Relaxed structures from a DFT study of an adatom of C on free-standing monolayer phosphorene

They can include metastable forms and reference structures, such as a clean host or a free molecule. Learned potentials proposed many of the starting structures, and made any amorphous part.

A slab (CP144, charge -1, net moment 1 μB), relaxed in HSE06:
145
Lattice="19.7035 0 0 0 27.4992 0 0 0 18" pbc="T T F"
P 0.007 13.343 7.744
P 3.298 13.346 7.747
P 16.421 13.342 7.745
P 4.927 16.45 7.749
P 1.639 16.451 7.745
P 18.056 16.454 7.746
P 16.381 4.399 7.815
P 0.036 8.802 7.811
P 3.332 8.784 7.828
P 13.107 8.782 7.835
P 16.418 8.775 7.827
P 1.655 11.877 7.76
P 4.941 11.876 7.766
P 8.218 11.87 7.768
P 11.492 11.873 7.772
P 14.778 11.873 7.765
P 18.067 11.875 7.759
P 6.581 13.345 7.752
P 9.854 13.345 7.754
P 13.135 13.341 7.752
P 8.21 16.453 7.753
P 11.491 16.456 7.753
P 14.772 16.456 7.75
P 3.283 17.918 7.759
P 6.567 17.921 7.764
P 9.849 17.926 7.765
P 13.131 17.927 7.764
P 16.414 17.925 7.76
P 19.7 17.921 7.758
P 1.639 21.01 7.804
P 4.929 21.009 7.812
P 8.2 21.023 7.824
P 11.474 21.027 7.823
P 14.756 21.031 7.818
P 18.044 21.023 7.807
P 3.286 22.474 7.829
P 6.558 22.49 7.844
P 13.112 22.5 7.846
P 16.402 22.494 7.846
P 19.699 22.477 7.83
P 18.034 25.504 7.833
P 1.681 7.328 7.863
P 4.943 7.279 7.879
P 8.225 7.252 7.907
P 11.51 7.262 7.901
P 14.752 7.323 7.886
P 18.093 7.334 7.869
P 6.595 8.731 7.852
P 9.862 8.72 7.861
P 9.835 22.498 7.853
P 1.664 25.539 7.869
P 4.914 25.629 7.932
P 11.466 25.571 7.92
P 14.713 25.552 7.895
P 16.398 26.981 7.924
P 19.686 26.962 7.877
P 3.25 27.071 7.939
P 1.57 2.732 7.999
P 4.915 2.687 8.016
P 8.238 2.668 8.028
P 3.265 4.145 8.006
P 6.585 4.133 7.996
P 9.91 4.114 8.027
P 0.061 4.337 7.958
P 8.196 25.629 7.951
P 6.553 27.094 7.986
P 9.852 27.073 7.994
P 13.108 27.061 7.983
P 11.56 2.64 8.124
P 18.036 2.985 8.082
P 13.216 4.08 8.144
P 14.961 2.729 8.169
P 0.001 14.164 9.82
P 3.288 14.166 9.823
P 6.573 14.168 9.828
P 9.853 14.168 9.83
P 13.136 14.166 9.827
P 16.42 14.165 9.821
P 1.643 15.631 9.822
P 4.929 15.633 9.825
P 8.212 15.637 9.83
P 11.495 15.634 9.829
P 14.779 15.632 9.826
P 18.062 15.631 9.821
P 3.278 18.7 9.85
P 19.696 18.706 9.847
P 16.418 5.196 9.89
P 0.019 9.641 9.876
P 3.307 9.64 9.888
P 6.579 9.623 9.9
P 9.86 9.621 9.908
P 13.132 9.639 9.894
P 16.428 9.634 9.885
P 1.663 11.106 9.853
P 4.949 11.103 9.86
P 8.22 11.087 9.861
P 11.489 11.103 9.868
P 14.782 11.098 9.858
P 18.072 11.1 9.852
P 6.563 18.697 9.857
P 9.845 18.705 9.858
P 13.127 18.71 9.855
P 16.411 18.712 9.85
P 1.638 20.169 9.871
P 4.921 20.165 9.878
P 8.2 20.169 9.887
P 11.483 20.176 9.887
P 14.768 20.179 9.882
P 18.055 20.176 9.872
P 3.279 23.245 9.923
P 19.698 23.248 9.923
P 6.551 23.268 9.939
P 9.838 23.267 9.95
P 13.115 23.263 9.943
P 16.395 23.264 9.943
P 1.639 24.711 9.941
P 18.055 24.714 9.921
P 19.689 0.13 10.017
P 3.199 0.386 10.025
P 13.267 0.366 10.025
P 1.485 1.794 10.044
P 6.574 5.024 10.041
P 0.043 5.146 10.025
P 3.275 5.074 10.041
P 4.944 6.506 9.979
P 8.225 6.485 10.005
P 11.503 6.509 10.012
P 1.689 6.605 9.972
P 14.759 6.621 9.998
P 18.095 6.619 9.973
P 4.904 24.729 9.978
P 8.193 24.732 9.995
P 11.477 24.74 9.985
P 14.753 24.739 9.971
P 16.517 0.054 10.087
P 9.864 0.348 10.091
P 6.537 0.382 10.074
C 18.102 0.881 10.106
P 4.871 1.842 10.077
P 8.218 1.826 10.094
P 9.875 5.023 10.065
P 13.177 5.079 10.135
P 11.581 1.743 10.152
P 15.455 2.025 10.24
P 17.748 2.626 10.256

A slab (CP144, charge -1, net moment 1 μB), relaxed in HSE06:
145
Lattice="19.7035 0 0 0 27.4992 0 0 0 18" pbc="T T F"
P 16.371 4.424 7.84
P -0.001 13.332 7.84
P 3.29 13.335 7.844
P 6.573 13.334 7.849
P 13.126 13.33 7.849
P 16.413 13.331 7.842
P 1.631 16.427 7.792
P 4.919 16.426 7.795
P 8.202 16.429 7.799
P 11.483 16.433 7.8
P 14.764 16.433 7.797
P 18.048 16.43 7.793
P 3.275 17.894 7.776
P 6.559 17.897 7.781
P 9.841 17.902 7.783
P 13.123 17.903 7.781
P 16.406 17.901 7.777
P 19.692 17.896 7.774
P 1.631 20.993 7.765
P 4.921 20.993 7.773
P 8.192 21.007 7.785
P 11.466 21.011 7.784
P 14.748 21.015 7.78
P 18.035 21.006 7.768
P 3.277 22.459 7.771
P 6.55 22.475 7.787
P 9.827 22.484 7.797
P 13.104 22.486 7.79
P 16.394 22.48 7.79
P 19.691 22.462 7.772
P 1.657 25.542 7.802
P 18.026 25.506 7.766
P 14.703 25.554 7.829
P 19.677 26.965 7.817
P 1.673 7.341 7.944
P 0.028 8.813 7.912
P 3.324 8.796 7.928
P 13.098 8.794 7.937
P 16.409 8.787 7.928
P 1.647 11.868 7.868
P 4.933 11.867 7.875
P 8.21 11.861 7.877
P 11.483 11.863 7.882
P 14.77 11.863 7.874
P 18.058 11.865 7.868
P 9.845 13.334 7.851
P 4.906 25.634 7.866
P 8.188 25.634 7.886
P 11.457 25.576 7.856
P 16.389 26.983 7.864
P 3.241 27.075 7.882
P 6.545 27.1 7.932
P 9.844 27.078 7.94
P 13.1 27.066 7.928
P 4.907 2.704 8.008
P 8.23 2.684 8.022
P 1.562 2.751 7.99
P 9.901 4.131 8.05
P 3.258 4.163 8.026
P 6.578 4.15 8.018
P 0.054 4.358 7.98
P 4.935 7.292 7.961
P 8.217 7.264 7.988
P 11.502 7.274 7.984
P 14.743 7.336 7.968
P 18.084 7.347 7.951
P 6.587 8.742 7.952
P 9.854 8.732 7.962
P 11.552 2.655 8.115
P 18.029 3.005 8.069
P 14.952 2.745 8.16
P 13.207 4.096 8.164
P 19.688 18.722 9.848
P 1.63 20.184 9.845
P 18.047 20.191 9.847
P 16.41 5.176 9.933
P 3.279 14.18 9.909
P 6.565 14.182 9.914
P 9.844 14.182 9.916
P 13.128 14.181 9.913
P 16.412 14.178 9.907
P 19.697 14.178 9.906
P 1.635 15.645 9.883
P 4.921 15.647 9.887
P 11.487 15.649 9.892
P 14.77 15.647 9.888
P 18.054 15.645 9.883
P 8.204 15.652 9.892
P 3.27 18.716 9.85
P 6.554 18.714 9.857
P 9.836 18.722 9.859
P 13.119 18.727 9.857
P 16.403 18.727 9.852
P 4.913 20.181 9.852
P 8.191 20.186 9.861
P 11.475 20.192 9.862
P 14.76 20.195 9.857
P 3.27 23.246 9.859
P 19.69 23.249 9.859
P 6.542 23.27 9.875
P 9.829 23.269 9.888
P 13.107 23.265 9.881
P 16.387 23.266 9.881
P 1.632 24.711 9.872
P 4.896 24.729 9.909
P 8.185 24.732 9.927
P 11.469 24.741 9.919
P 14.744 24.739 9.904
P 18.047 24.715 9.852
P 16.509 0.035 10.033
P 19.68 0.113 9.963
P 9.856 0.329 10.045
P 3.19 0.369 9.977
P 6.528 0.364 10.029
P 13.26 0.351 9.979
P 1.477 1.775 10.016
P 4.936 6.483 10.046
P 1.681 6.583 10.04
P 18.087 6.597 10.042
P 0.011 9.636 9.984
P 3.299 9.634 9.995
P 6.571 9.618 10.008
P 9.852 9.615 10.016
P 13.123 9.634 10.003
P 16.419 9.628 9.993
P 1.655 11.102 9.965
P 4.941 11.099 9.971
P 8.212 11.083 9.972
P 11.48 11.099 9.98
P 14.773 11.094 9.97
P 18.063 11.097 9.963
C 18.093 0.862 10.061
P 11.573 1.723 10.127
P 4.862 1.823 10.053
P 8.209 1.806 10.073
P 6.566 5.001 10.08
P 9.867 4.998 10.105
P 0.035 5.122 10.065
P 3.266 5.05 10.08
P 8.216 6.462 10.074
P 11.495 6.486 10.081
P 14.751 6.598 10.067
P 15.448 2.003 10.216
P 17.74 2.603 10.235
P 13.169 5.053 10.176

A slab (CP144, charge -2), relaxed in HSE06:
145
Lattice="19.7035 0 0 0 27.4992 0 0 0 18" pbc="T T F"
P 4.92 16.447 7.749
P 1.631 16.45 7.747
P 18.052 16.455 7.75
P 3.276 17.916 7.748
P 16.414 17.928 7.749
P 19.695 17.923 7.745
P 0.027 8.789 7.846
P 1.649 11.87 7.786
P 4.934 11.87 7.795
P 8.214 11.866 7.798
P 11.49 11.868 7.802
P 14.777 11.864 7.792
P 18.063 11.865 7.784
P 0.001 13.335 7.764
P 3.29 13.339 7.768
P 6.575 13.339 7.774
P 9.851 13.339 7.776
P 13.135 13.333 7.774
P 16.419 13.334 7.766
P 8.209 16.45 7.754
P 11.493 16.456 7.756
P 14.774 16.458 7.754
P 6.563 17.916 7.754
P 9.849 17.922 7.757
P 13.133 17.928 7.756
P 1.626 21.02 7.786
P 4.92 21.01 7.79
P 8.201 21.022 7.803
P 11.483 21.038 7.806
P 18.04 21.04 7.797
P 14.765 21.051 7.806
P 3.279 22.478 7.8
P 6.555 22.486 7.819
P 9.835 22.5 7.833
P 13.118 22.517 7.83
P 16.406 22.519 7.817
P 19.692 22.496 7.796
P 18.017 3.008 7.862
P 16.359 4.444 7.863
P 1.673 7.318 7.88
P 4.934 7.279 7.91
P 8.22 7.253 7.939
P 11.508 7.263 7.935
P 14.749 7.317 7.9
P 18.089 7.318 7.891
P 6.587 8.729 7.887
P 9.859 8.72 7.898
P 3.32 8.78 7.863
P 13.108 8.78 7.875
P 16.418 8.764 7.861
P 18.036 25.535 7.872
P 1.647 25.551 7.869
P 4.907 25.632 7.921
P 8.195 25.628 7.941
P 11.471 25.576 7.917
P 14.733 25.585 7.913
P 16.413 27.02 7.935
P 19.684 26.993 7.874
P 3.242 27.07 7.94
P 1.557 2.714 8.024
P 4.913 2.685 8.023
P 8.235 2.675 8.042
P 3.253 4.131 8.014
P 6.579 4.136 8.013
P 0.064 4.336 7.95
P 6.551 27.091 7.981
P 9.85 27.071 7.995
P 13.109 27.072 8.013
P 9.912 4.114 8.056
P 11.557 2.635 8.162
P 14.977 2.73 8.207
P 13.217 4.066 8.181
P 3.281 14.174 9.838
P 6.568 14.177 9.843
P 9.851 14.177 9.845
P 13.137 14.175 9.843
P 16.419 14.172 9.839
P 19.699 14.171 9.837
P 1.636 15.639 9.83
P 4.923 15.641 9.831
P 8.209 15.645 9.835
P 11.495 15.642 9.836
P 14.779 15.641 9.835
P 18.059 15.64 9.832
P 3.27 18.712 9.834
P 6.558 18.704 9.841
P 9.846 18.715 9.844
P 13.132 18.726 9.843
P 16.412 18.727 9.84
P 19.69 18.72 9.835
P 0.014 9.632 9.915
P 3.298 9.635 9.923
P 6.573 9.624 9.934
P 9.857 9.623 9.943
P 13.13 9.637 9.934
P 16.426 9.624 9.924
P 1.653 11.101 9.883
P 4.94 11.1 9.891
P 8.215 11.087 9.892
P 11.487 11.103 9.9
P 14.783 11.092 9.889
P 18.068 11.093 9.882
P 1.631 20.183 9.859
P 4.916 20.172 9.858
P 8.197 20.175 9.867
P 11.485 20.187 9.87
P 14.771 20.196 9.874
P 18.054 20.193 9.872
P 3.267 23.245 9.895
P 6.546 23.261 9.913
P 9.839 23.263 9.931
P 13.127 23.276 9.929
P 16.402 23.278 9.932
P 19.693 23.254 9.907
P 1.632 24.716 9.948
P 3.199 0.379 10.028
P 3.263 5.053 10.049
P 16.43 5.182 9.983
P 4.927 6.492 10.002
P 8.217 6.479 10.034
P 11.503 6.503 10.042
P 1.659 6.562 9.98
P 14.767 6.611 10.014
P 18.101 6.606 10.008
P 4.899 24.72 9.958
P 8.189 24.722 9.979
P 11.477 24.739 9.976
P 18.059 24.726 9.979
P 14.764 24.755 9.99
P 16.563 0.054 10.136
P 19.689 0.098 10.061
P 9.848 0.337 10.094
P 6.531 0.375 10.069
P 13.254 0.358 10.057
P 1.479 1.769 10.072
P 4.868 1.831 10.078
P 8.208 1.815 10.099
P 17.803 2.591 10.054
P 6.565 5.019 10.061
P 9.871 5.02 10.092
P 0.011 5.093 10.055
C 18.136 0.877 10.226
P 11.567 1.721 10.182
P 13.181 5.075 10.164
P 15.559 2.064 10.255

A slab (CP144, charge +1, net moment 1 μB), relaxed in rev-vdW-DF2:
145
Lattice="19.8523 0 0 0 27.2467 0 0 0 18" pbc="T T F"
P 18.198 25.164 7.587
P 1.719 25.268 7.721
P 14.825 25.268 7.721
P 16.555 26.663 7.671
P 19.841 26.663 7.671
P 1.661 16.275 7.843
P 14.883 16.275 7.843
P 18.198 16.275 7.837
P 1.677 20.776 7.808
P 4.983 20.793 7.835
P 8.272 20.811 7.842
P 11.561 20.793 7.835
P 14.867 20.776 7.808
P 18.198 20.781 7.786
P 0.015 22.254 7.805
P 3.326 22.278 7.818
P 6.621 22.306 7.835
P 9.923 22.306 7.835
P 13.218 22.278 7.818
P 16.528 22.254 7.805
P 4.974 25.395 7.849
P 11.57 25.395 7.849
P 3.289 26.862 7.841
P 13.255 26.862 7.841
P 0.013 8.725 7.942
P 3.346 8.722 7.941
P 13.198 8.722 7.942
P 16.53 8.725 7.942
P 1.662 11.742 7.896
P 4.973 11.741 7.901
P 8.272 11.736 7.897
P 11.57 11.741 7.901
P 14.882 11.742 7.896
P 18.198 11.741 7.898
P 0.004 13.232 7.883
P 3.318 13.234 7.884
P 6.625 13.236 7.885
P 9.919 13.236 7.885
P 13.226 13.234 7.884
P 16.54 13.232 7.883
P 4.97 16.274 7.855
P 8.272 16.275 7.858
P 11.574 16.274 7.855
P 0.003 17.763 7.854
P 3.317 17.767 7.856
P 6.621 17.771 7.856
P 9.923 17.771 7.856
P 13.227 17.767 7.856
P 16.54 17.763 7.854
P 8.272 25.412 7.877
P 6.613 26.903 7.924
P 9.931 26.903 7.924
P 4.924 2.644 8.005
P 8.272 2.629 8.005
P 11.62 2.644 8.005
P 1.554 2.677 7.987
P 14.99 2.677 7.987
P 6.605 4.123 8.011
P 9.939 4.123 8.011
P 0.046 4.326 7.957
P 16.498 4.326 7.958
P 1.683 7.243 7.982
P 4.96 7.183 7.977
P 8.272 7.16 7.991
P 11.584 7.183 7.977
P 14.861 7.242 7.983
P 18.198 7.239 7.982
P 6.626 8.659 7.958
P 9.918 8.659 7.958
P 3.251 4.117 8.055
P 13.292 4.117 8.055
P 18.198 2.911 8.187
P 18.198 24.528 9.759
P 16.636 0.013 9.863
P 19.761 0.013 9.863
P 1.66 20.035 9.945
P 14.884 20.035 9.946
P 18.198 20.036 9.926
P 0.003 23.061 9.926
P 3.316 23.064 9.945
P 13.228 23.064 9.945
P 16.541 23.061 9.927
P 1.655 24.543 9.855
P 14.888 24.543 9.855
P 3.212 0.307 10.004
P 13.332 0.307 10.004
C 18.198 0.82 10.003
P 1.666 11.004 10.033
P 4.981 11.004 10.04
P 8.272 10.982 10.033
P 11.563 11.004 10.04
P 14.878 11.004 10.033
P 18.198 11.009 10.035
P 0.002 14.029 10
P 3.312 14.026 10.003
P 6.622 14.026 10.006
P 9.922 14.026 10.006
P 13.232 14.026 10.003
P 16.542 14.029 10
P 1.658 15.519 9.976
P 4.967 15.517 9.988
P 8.272 15.523 9.992
P 11.577 15.517 9.988
P 14.886 15.519 9.976
P 18.198 15.517 9.969
P 0.001 18.549 9.975
P 3.315 18.544 9.981
P 6.622 18.544 9.982
P 9.921 18.545 9.982
P 13.228 18.544 9.981
P 16.543 18.549 9.975
P 4.97 20.038 9.969
P 8.272 20.044 9.974
P 11.574 20.038 9.97
P 6.615 23.087 9.961
P 9.929 23.087 9.961
P 4.955 24.575 9.961
P 8.272 24.58 9.982
P 11.588 24.575 9.961
P 6.587 0.342 10.081
P 9.957 0.342 10.081
P 1.428 1.713 10.059
P 15.115 1.713 10.059
P 4.882 1.816 10.103
P 8.272 1.839 10.124
P 11.661 1.816 10.103
P 6.608 4.908 10.13
P 9.936 4.908 10.13
P 0.043 5.066 10.084
P 16.502 5.065 10.084
P 4.967 6.418 10.113
P 8.272 6.397 10.124
P 11.576 6.418 10.113
P 1.699 6.544 10.126
P 14.845 6.544 10.127
P 18.198 6.525 10.117
P 0.005 9.518 10.056
P 3.326 9.516 10.058
P 6.619 9.492 10.067
P 9.925 9.492 10.067
P 13.218 9.516 10.058
P 16.539 9.518 10.056
P 3.28 4.964 10.163
P 13.264 4.964 10.163
P 18.201 2.571 10.413

A slab (CP144, net moment 2 μB), relaxed in rev-vdW-DF2:
145
Lattice="19.8523 0 0 0 27.2467 0 0 0 18" pbc="T T F"
P 0.003 13.224 7.722
P 3.316 13.225 7.727
P 6.624 13.228 7.73
P 9.92 13.228 7.73
P 13.228 13.225 7.726
P 16.541 13.224 7.722
P 1.659 16.272 7.685
P 4.968 16.272 7.691
P 8.272 16.272 7.694
P 11.576 16.273 7.691
P 14.885 16.272 7.684
P 18.198 16.272 7.681
P 0.002 17.764 7.682
P 3.314 17.766 7.687
P 6.621 17.769 7.691
P 9.923 17.769 7.691
P 13.23 17.766 7.687
P 16.542 17.764 7.681
P 1.672 20.801 7.696
P 4.983 20.813 7.714
P 8.272 20.835 7.725
P 11.561 20.813 7.714
P 14.872 20.801 7.696
P 18.198 20.805 7.683
P 0.013 22.287 7.72
P 3.325 22.3 7.727
P 6.619 22.327 7.749
P 9.925 22.327 7.749
P 13.219 22.3 7.727
P 16.531 22.287 7.72
P 18.198 25.207 7.66
P 16.563 26.716 7.745
P 19.833 26.716 7.745
P 0.014 8.715 7.826
P 3.345 8.712 7.832
P 13.198 8.712 7.831
P 16.53 8.715 7.825
P 1.661 11.732 7.755
P 4.973 11.733 7.76
P 8.272 11.729 7.758
P 11.571 11.734 7.759
P 14.883 11.732 7.755
P 18.198 11.732 7.754
P 1.701 25.298 7.758
P 14.843 25.298 7.758
P 0.046 4.319 7.914
P 16.497 4.319 7.914
P 1.683 7.231 7.884
P 4.962 7.176 7.89
P 8.272 7.156 7.907
P 11.582 7.176 7.89
P 14.861 7.231 7.883
P 18.198 7.231 7.882
P 6.626 8.654 7.855
P 9.918 8.654 7.855
P 4.964 25.414 7.851
P 8.272 25.428 7.87
P 11.579 25.414 7.851
P 3.278 26.875 7.874
P 6.609 26.913 7.938
P 9.934 26.913 7.938
P 13.266 26.875 7.874
P 4.924 2.632 8.009
P 8.272 2.623 8.003
P 11.619 2.632 8.009
P 1.554 2.673 7.99
P 14.99 2.673 7.989
P 3.26 4.111 8.019
P 6.602 4.11 7.986
P 9.942 4.11 7.986
P 13.284 4.111 8.018
P 18.198 2.902 8.119
P 0.001 14.029 9.836
P 3.311 14.029 9.841
P 6.621 14.029 9.845
P 9.923 14.029 9.845
P 13.233 14.029 9.84
P 16.543 14.029 9.836
P 1.656 15.519 9.818
P 4.966 15.52 9.825
P 8.272 15.524 9.828
P 11.578 15.52 9.824
P 14.888 15.519 9.818
P 18.198 15.519 9.815
P 0.001 18.531 9.81
P 3.314 18.527 9.817
P 6.622 18.528 9.822
P 9.922 18.528 9.822
P 13.23 18.527 9.817
P 16.543 18.531 9.81
P 1.659 20.018 9.818
P 4.968 20.019 9.832
P 8.272 20.023 9.838
P 11.576 20.019 9.832
P 14.885 20.018 9.818
P 18.198 20.021 9.807
P 18.198 24.494 9.809
P 0.005 9.529 9.933
P 3.324 9.53 9.938
P 13.22 9.53 9.938
P 16.539 9.529 9.933
P 1.664 11.017 9.9
P 4.978 11.019 9.906
P 8.272 11 9.903
P 11.566 11.019 9.905
P 14.88 11.017 9.9
P 18.198 11.019 9.9
P 0.008 23.015 9.864
P 3.316 23.023 9.871
P 13.228 23.023 9.871
P 16.536 23.015 9.864
P 6.615 23.059 9.892
P 9.929 23.059 9.892
P 1.658 24.508 9.877
P 4.95 24.539 9.938
P 11.594 24.539 9.939
P 14.886 24.508 9.877
P 16.621 0.009 9.956
P 19.775 0.009 9.956
P 3.202 0.335 10.029
P 13.342 0.335 10.029
P 0.037 5.09 10.033
P 16.507 5.09 10.032
P 4.965 6.447 10.039
P 11.579 6.447 10.038
P 1.695 6.565 10.039
P 14.849 6.565 10.038
P 18.198 6.553 10.031
P 6.619 9.511 9.952
P 9.925 9.511 9.951
P 8.272 24.549 9.952
P 6.588 0.351 10.093
P 9.956 0.351 10.093
C 18.198 0.812 10.12
P 1.422 1.744 10.074
P 15.121 1.744 10.074
P 4.886 1.83 10.115
P 8.272 1.849 10.126
P 11.658 1.83 10.114
P 6.608 4.94 10.087
P 9.936 4.94 10.086
P 3.28 4.989 10.109
P 13.264 4.99 10.108
P 8.272 6.428 10.051
P 18.198 2.573 10.34

A slab (CP144, charge -1, net moment 1 μB), relaxed in rev-vdW-DF2:
145
Lattice="19.8523 0 0 0 27.2467 0 0 0 18" pbc="T T F"
P 1.654 16.268 7.82
P 4.966 16.265 7.826
P 8.273 16.267 7.83
P 11.579 16.271 7.828
P 14.887 16.272 7.823
P 18.196 16.271 7.819
P -0.001 17.762 7.802
P 3.312 17.759 7.808
P 6.619 17.761 7.814
P 9.924 17.764 7.814
P 13.232 17.765 7.81
P 16.541 17.765 7.804
P 1.663 20.785 7.794
P 4.976 20.795 7.809
P 8.266 20.815 7.821
P 11.557 20.797 7.815
P 14.872 20.802 7.811
P 18.186 20.804 7.796
P 0.007 22.278 7.794
P 3.318 22.282 7.801
P 6.613 22.308 7.825
P 9.919 22.309 7.83
P 13.211 22.292 7.81
P 16.526 22.296 7.814
P 18.182 25.202 7.757
P 1.688 25.282 7.819
P 16.551 26.722 7.844
P 19.825 26.705 7.788
P 16.503 4.363 7.94
P 0.031 8.741 7.928
P 3.354 8.739 7.948
P 13.202 8.74 7.937
P 16.541 8.729 7.931
P 1.666 11.741 7.887
P 4.977 11.744 7.896
P 8.277 11.74 7.894
P 11.575 11.744 7.894
P 14.888 11.74 7.886
P 18.202 11.739 7.882
P 0.007 13.231 7.859
P 3.32 13.235 7.866
P 6.628 13.237 7.872
P 9.925 13.239 7.87
P 13.233 13.233 7.865
P 16.545 13.231 7.857
P 14.835 25.293 7.859
P 4.958 25.404 7.897
P 8.271 25.418 7.929
P 11.572 25.379 7.914
P 3.267 26.861 7.903
P 1.56 2.717 7.998
P 4.94 2.651 8.038
P 3.28 4.139 8.046
P 6.623 4.123 8.04
P 0.066 4.376 7.963
P 4.97 7.203 7.981
P 8.28 7.176 8
P 11.594 7.193 7.981
P 1.693 7.251 7.968
P 14.861 7.254 7.958
P 18.218 7.252 7.965
P 6.636 8.676 7.969
P 9.929 8.67 7.968
P 6.606 26.901 7.979
P 9.938 26.893 7.997
P 13.249 26.861 7.96
P 8.289 2.632 8.052
P 11.642 2.619 8.1
P 15.046 2.672 8.125
P 18.212 2.948 8.079
P 9.971 4.108 8.059
P 13.314 4.083 8.125
P 3.308 18.536 9.932
P 6.617 18.533 9.938
P 9.92 18.537 9.939
P 13.231 18.54 9.935
P 16.541 18.545 9.931
P 19.848 18.543 9.927
P 1.655 20.029 9.926
P 4.963 20.025 9.936
P 8.267 20.029 9.943
P 11.573 20.029 9.942
P 14.883 20.033 9.941
P 18.195 20.036 9.929
P 0.004 23.022 9.933
P 3.306 23.032 9.935
P 13.222 23.027 9.946
P 1.649 24.518 9.947
P 18.201 24.511 9.917
P 19.777 0.059 9.988
P 3.18 0.362 10.042
P 0.013 9.524 10.048
P 16.547 9.518 10.049
P 1.668 11.017 10.029
P 4.985 11.021 10.039
P 8.281 10.999 10.034
P 11.573 11.018 10.035
P 14.89 11.011 10.027
P 18.204 11.011 10.025
P 0.001 14.032 9.976
P 3.311 14.034 9.981
P 6.623 14.035 9.987
P 9.927 14.036 9.986
P 13.237 14.034 9.98
P 16.546 14.031 9.975
P 1.654 15.524 9.958
P 4.966 15.525 9.963
P 8.274 15.531 9.967
P 11.583 15.526 9.965
P 14.892 15.524 9.96
P 18.199 15.523 9.957
P 16.53 23.035 9.96
P 6.605 23.064 9.958
P 9.922 23.058 9.966
P 4.941 24.544 9.989
P 8.265 24.547 10.013
P 11.586 24.54 10.01
P 14.873 24.526 9.989
P 9.956 0.344 10.149
P 13.365 0.331 10.092
P 6.577 0.356 10.126
C 18.184 0.808 10.132
P 1.423 1.781 10.075
P 4.88 1.836 10.137
P 6.616 4.934 10.147
P 0.026 5.044 10.107
P 3.285 4.978 10.15
P 16.523 5.105 10.072
P 4.969 6.437 10.115
P 8.282 6.418 10.132
P 11.593 6.441 10.123
P 1.687 6.537 10.109
P 14.861 6.567 10.104
P 18.217 6.55 10.107
P 3.33 9.53 10.062
P 6.626 9.512 10.073
P 9.934 9.509 10.072
P 13.227 9.527 10.054
P 16.624 27.165 10.07
P 8.274 1.837 10.166
P 11.675 1.794 10.191
P 15.297 1.79 10.213
P 17.896 2.552 10.243
P 9.95 4.934 10.16
P 13.281 4.985 10.199

A slab (CP144, charge -2), relaxed in rev-vdW-DF2:
145
Lattice="19.8523 0 0 0 27.2467 0 0 0 18" pbc="T T F"
P 1.661 11.745 7.807
P 4.97 11.747 7.818
P 8.276 11.743 7.82
P 11.577 11.746 7.822
P 14.891 11.739 7.812
P 18.2 11.74 7.803
P 0.001 13.234 7.785
P 3.314 13.24 7.793
P 6.625 13.239 7.802
P 9.926 13.241 7.802
P 13.237 13.233 7.798
P 16.545 13.233 7.786
P 1.645 16.28 7.774
P 4.959 16.276 7.778
P 8.273 16.279 7.782
P 11.585 16.285 7.783
P 14.891 16.286 7.779
P 18.192 16.284 7.774
P 3.302 17.769 7.768
P 6.615 17.769 7.777
P 9.927 17.775 7.778
P 13.238 17.78 7.773
P 16.542 17.78 7.761
P 19.846 17.775 7.758
P 1.647 20.797 7.791
P 4.966 20.794 7.798
P 8.267 20.81 7.808
P 11.571 20.816 7.811
P 14.88 20.825 7.81
P 18.184 20.82 7.796
P -0.002 22.295 7.777
P 3.31 22.283 7.79
P 6.61 22.299 7.815
P 9.918 22.311 7.826
P 13.222 22.317 7.814
P 16.533 22.316 7.795
P 18.188 25.231 7.806
P 1.673 25.284 7.843
P 16.557 26.744 7.844
P 19.832 26.729 7.795
P 18.16 2.941 7.891
P 0.054 4.313 7.941
P 16.489 4.4 7.857
P 1.683 7.238 7.879
P 4.964 7.193 7.909
P 8.279 7.166 7.934
P 11.596 7.182 7.926
P 14.859 7.243 7.885
P 18.222 7.243 7.88
P 0.027 8.735 7.851
P 3.345 8.725 7.871
P 6.632 8.666 7.892
P 9.929 8.658 7.901
P 13.203 8.729 7.876
P 16.541 8.715 7.86
P 11.569 25.346 7.896
P 14.847 25.311 7.882
P 4.95 25.389 7.895
P 8.266 25.394 7.918
P 3.266 26.846 7.911
P 4.942 2.635 8
P 8.29 2.628 8.012
P 1.558 2.665 7.997
P 3.268 4.105 7.994
P 6.619 4.114 7.991
P 9.978 4.097 8.023
P 6.604 26.877 7.96
P 9.934 26.862 7.975
P 13.236 26.855 7.976
P 11.642 2.597 8.109
P 15.075 2.671 8.15
P 13.316 4.052 8.128
P 3.304 14.028 9.916
P 6.619 14.031 9.92
P 9.927 14.031 9.921
P 13.24 14.028 9.919
P 16.547 14.025 9.915
P 19.848 14.024 9.915
P 1.647 15.516 9.912
P 4.96 15.518 9.91
P 8.273 15.524 9.912
P 11.585 15.52 9.914
P 14.895 15.517 9.915
P 18.197 15.518 9.915
P 3.297 18.529 9.901
P 6.613 18.522 9.908
P 9.924 18.531 9.908
P 13.237 18.541 9.908
P 16.543 18.544 9.904
P 19.841 18.537 9.9
P 1.646 20.023 9.925
P 4.957 20.013 9.92
P 8.264 20.017 9.925
P 11.576 20.026 9.93
P 14.889 20.034 9.938
P 18.194 20.034 9.937
P 3.298 23.023 9.928
P 6.603 23.048 9.949
P 19.849 23.023 9.939
P 19.82 0.044 10.031
P 3.211 0.355 10.049
P 16.543 5.118 10.014
P 4.958 6.435 10.045
P 1.669 6.516 10.022
P 14.87 6.565 10.039
P 18.229 6.561 10.041
P 0.012 9.521 9.979
P 3.322 9.525 9.984
P 6.62 9.51 9.993
P 9.931 9.508 10.001
P 13.227 9.527 9.991
P 16.55 9.513 9.984
P 1.663 11.014 9.952
P 4.977 11.014 9.958
P 8.276 10.996 9.957
P 11.572 11.016 9.964
P 14.895 11.005 9.957
P 18.203 11.007 9.952
P 16.535 23.049 9.959
P 9.926 23.055 9.961
P 13.232 23.051 9.953
P 1.646 24.51 9.982
P 4.939 24.526 9.986
P 8.26 24.534 10.006
P 14.887 24.548 10.018
P 18.204 24.519 9.985
P 11.582 24.551 10.003
P 9.936 0.33 10.123
P 13.365 0.342 10.075
P 6.58 0.356 10.099
P 1.463 1.764 10.089
P 4.895 1.836 10.107
P 8.271 1.829 10.123
P 17.911 2.555 10.098
P 6.61 4.938 10.092
P 9.946 4.938 10.117
P 0.004 5.025 10.091
P 3.276 4.974 10.084
P 8.276 6.422 10.071
P 11.59 6.445 10.074
P 16.682 27.222 10.086
C 18.252 0.819 10.196
P 11.666 1.75 10.189
P 15.562 1.962 10.242
P 13.282 4.993 10.177
